Relaxed crystal structures

In4Sb2S9 (P21/m), relaxed in r2SCAN+rVV10:
{"group": "P2_1/m", "cell": {"a": 11.165, "b": 3.872, "c": 16.468, "beta": 94.34}, "sites": [["Sb", "2e", 0.1146, 0.25, 0.0916], ["Sb", "2e", 0.1267, 0.25, 0.4228], ["In", "2e", 0.1411, 0.25, 0.6808], ["In", "2e", 0.5025, 0.25, 0.4066], ["In", "2e", 0.504, 0.25, 0.784], ["In", "2e", 0.7382, 0.25, 0.0849], ["S", "2e", 0.0856, 0.25, 0.9419], ["S", "2e", 0.3648, 0.25, 0.6549], ["S", "2e", 0.3779, 0.25, 0.2571], ["S", "2e", 0.4113, 0.25, 0.9143], ["S", "2e", 0.6283, 0.25, 0.5448], ["S", "2e", 0.7324, 0.25, 0.9255], ["S", "2e", 0.8549, 0.25, 0.2204], ["S", "2e", 0.903, 0.25, 0.434], ["S", "2e", 0.9028, 0.25, 0.6807]]}

Bi2Ga4S9 (P21/m), relaxed in r2SCAN+rVV10:
{"group": "P2_1/m", "cell": {"a": 10.914, "b": 3.722, "c": 15.527, "beta": 92.93}, "sites": [["Bi", "2e", 0.1152, 0.25, 0.1038], ["Bi", "2e", 0.1416, 0.25, 0.4201], ["Ga", "2e", 0.1359, 0.25, 0.6846], ["Ga", "2e", 0.5167, 0.25, 0.4069], ["Ga", "2e", 0.4749, 0.25, 0.7737], ["Ga", "2e", 0.7412, 0.25, 0.0837], ["S", "2e", 0.0912, 0.25, 0.9379], ["S", "2e", 0.3519, 0.25, 0.6475], ["S", "2e", 0.4105, 0.25, 0.2593], ["S", "2e", 0.3983, 0.25, 0.9049], ["S", "2e", 0.6152, 0.25, 0.548], ["S", "2e", 0.7182, 0.25, 0.9286], ["S", "2e", 0.8416, 0.25, 0.2229], ["S", "2e", 0.9009, 0.25, 0.4302], ["S", "2e", 0.9091, 0.25, 0.6987]]}

Bi2In4Se9 (P21/m), relaxed in r2SCAN+rVV10:
{"group": "P2_1/m", "cell": {"a": 11.7, "b": 4.071, "c": 17.145, "beta": 93.65}, "sites": [["Bi", "2e", 0.1095, 0.25, 0.0969], ["Bi", "2e", 0.134, 0.25, 0.4247], ["In", "2e", 0.1337, 0.25, 0.6819], ["In", "2e", 0.5051, 0.25, 0.4052], ["In", "2e", 0.497, 0.25, 0.7817], ["In", "2e", 0.737, 0.25, 0.0814], ["Se", "2e", 0.0874, 0.25, 0.9393], ["Se", "2e", 0.3594, 0.25, 0.6533], ["Se", "2e", 0.3808, 0.25, 0.2587], ["Se", "2e", 0.414, 0.25, 0.9167], ["Se", "2e", 0.6291, 0.25, 0.5441], ["Se", "2e", 0.7272, 0.25, 0.9215], ["Se", "2e", 0.8583, 0.25, 0.2181], ["Se", "2e", 0.8993, 0.25, 0.435], ["Se", "2e", 0.8982, 0.25, 0.6871]]}

Bi2In3GaS9 (P21/m), no spin, relaxed in r2SCAN+rVV10:
{"group": "P2_1/m", "cell": {"a": 11.209, "b": 3.848, "c": 16.291, "beta": 92.33}, "sites": [["Bi", "2e", 0.1139, 0.25, 0.1003], ["Bi", "2e", 0.1413, 0.25, 0.4235], ["In", "2e", 0.1269, 0.25, 0.6823], ["In", "2e", 0.5113, 0.25, 0.4036], ["Ga", "2e", 0.4814, 0.25, 0.7761], ["In", "2e", 0.7406, 0.25, 0.0832], ["S", "2e", 0.0902, 0.25, 0.9425], ["S", "2e", 0.3567, 0.25, 0.6578], ["S", "2e", 0.4086, 0.25, 0.2524], ["S", "2e", 0.4096, 0.25, 0.9029], ["S", "2e", 0.6254, 0.25, 0.5449], ["S", "2e", 0.7258, 0.25, 0.9224], ["S", "2e", 0.8608, 0.25, 0.2192], ["S", "2e", 0.905, 0.25, 0.4336], ["S", "2e", 0.8905, 0.25, 0.6884]]}

Bi2In3GaSe9 (P21/m), no spin, relaxed in r2SCAN+rVV10:
{"group": "P2_1/m", "cell": {"a": 11.737, "b": 4.001, "c": 17.146, "beta": 92.05}, "sites": [["Bi", "2e", 0.1157, 0.25, 0.0959], ["Bi", "2e", 0.1384, 0.25, 0.4233], ["In", "2e", 0.1248, 0.25, 0.6813], ["In", "2e", 0.5082, 0.25, 0.4043], ["Ga", "2e", 0.4796, 0.25, 0.773], ["In", "2e", 0.7399, 0.25, 0.0858], ["Se", "2e", 0.0887, 0.25, 0.9393], ["Se", "2e", 0.3548, 0.25, 0.6559], ["Se", "2e", 0.4042, 0.25, 0.2536], ["Se", "2e", 0.4125, 0.25, 0.9029], ["Se", "2e", 0.6282, 0.25, 0.5434], ["Se", "2e", 0.7214, 0.25, 0.9248], ["Se", "2e", 0.8679, 0.25, 0.2187], ["Se", "2e", 0.903, 0.25, 0.4348], ["Se", "2e", 0.8877, 0.25, 0.6891]]}

In4Sb2Se9 (P21/m), relaxed in r2SCAN+rVV10:
{"group": "P2_1/m", "cell": {"a": 11.714, "b": 4.029, "c": 17.295, "beta": 93.93}, "sites": [["Sb", "2e", 0.1153, 0.25, 0.0876], ["Sb", "2e", 0.1241, 0.25, 0.4236], ["In", "2e", 0.1387, 0.25, 0.6801], ["In", "2e", 0.4995, 0.25, 0.4072], ["In", "2e", 0.4973, 0.25, 0.7792], ["In", "2e", 0.7379, 0.25, 0.0871], ["Se", "2e", 0.0834, 0.25, 0.9379], ["Se", "2e", 0.3616, 0.25, 0.6516], ["Se", "2e", 0.3777, 0.25, 0.2577], ["Se", "2e", 0.4138, 0.25, 0.9132], ["Se", "2e", 0.6311, 0.25, 0.5433], ["Se", "2e", 0.7285, 0.25, 0.9279], ["Se", "2e", 0.8629, 0.25, 0.22], ["Se", "2e", 0.9, 0.25, 0.4358], ["Se", "2e", 0.9003, 0.25, 0.6818]]}

Ga4Sb2S9 (P21/m), relaxed in r2SCAN+rVV10:
{"group": "P2_1/m", "cell": {"a": 11.6, "b": 3.662, "c": 15.422, "beta": 97.98}, "sites": [["Sb", "2e", 0.1147, 0.25, 0.082], ["Sb", "2e", 0.1175, 0.25, 0.4029], ["Ga", "2e", 0.177, 0.25, 0.6825], ["Ga", "2e", 0.4988, 0.25, 0.4097], ["Ga", "2e", 0.4939, 0.25, 0.7726], ["Ga", "2e", 0.6978, 0.25, 0.0934], ["S", "2e", 0.056, 0.25, 0.9235], ["S", "2e", 0.3656, 0.25, 0.6449], ["S", "2e", 0.3981, 0.25, 0.2545], ["S", "2e", 0.4265, 0.25, 0.9031], ["S", "2e", 0.6154, 0.25, 0.5502], ["S", "2e", 0.727, 0.25, 0.9529], ["S", "2e", 0.8266, 0.25, 0.2188], ["S", "2e", 0.9032, 0.25, 0.4207], ["S", "2e", 0.9112, 0.25, 0.7071]]}

Bi2Ga4S9 (P21/m), no spin, relaxed in r2SCAN+rVV10:
{"group": "P2_1/m", "cell": {"a": 10.915, "b": 3.722, "c": 15.528, "beta": 92.93}, "sites": [["Bi", "2e", 0.1152, 0.25, 0.1038], ["Bi", "2e", 0.1416, 0.25, 0.4201], ["Ga", "2e", 0.1358, 0.25, 0.6847], ["Ga", "2e", 0.5167, 0.25, 0.4069], ["Ga", "2e", 0.4749, 0.25, 0.7737], ["Ga", "2e", 0.7412, 0.25, 0.0837], ["S", "2e", 0.0912, 0.25, 0.9379], ["S", "2e", 0.3519, 0.25, 0.6475], ["S", "2e", 0.4105, 0.25, 0.2593], ["S", "2e", 0.3983, 0.25, 0.9049], ["S", "2e", 0.6152, 0.25, 0.548], ["S", "2e", 0.7182, 0.25, 0.9286], ["S", "2e", 0.8416, 0.25, 0.2229], ["S", "2e", 0.9009, 0.25, 0.4302], ["S", "2e", 0.9091, 0.25, 0.6988]]}
